Relaxed structures from a DFT study of the gas-phase reaction TiCl4 + C6H5OH → Ti(OC6H5)Cl3 + HCl; second reactant: a molecular model of a phenolic hydroxyl, surface modeled: an oxidised carbon mask, or a resist

They can include metastable forms and fragments. Learned potentials proposed many of the starting structures.

A free molecule (6 C, 3 Cl, 5 H, 1 O and 1 Ti atoms, singlet), relaxed in ωB97X-D3(BJ):
16
pbc="F F F"
Ti -1.671 -1.692 2.107
Cl -3.537 -1.754 0.983
Cl -1.992 -0.757 4.05
Cl -0.884 -3.709 2.352
O -0.54 -0.751 1.197
C 0.069 -0.041 0.196
C 1.383 0.387 0.375
H 1.904 0.152 1.306
C 2 1.109 -0.648
H 3.031 1.45 -0.52
C 1.309 1.395 -1.828
H 1.798 1.96 -2.625
C -0.008 0.957 -1.987
H -0.553 1.179 -2.908
C -0.639 0.234 -0.974
H -1.669 -0.118 -1.077
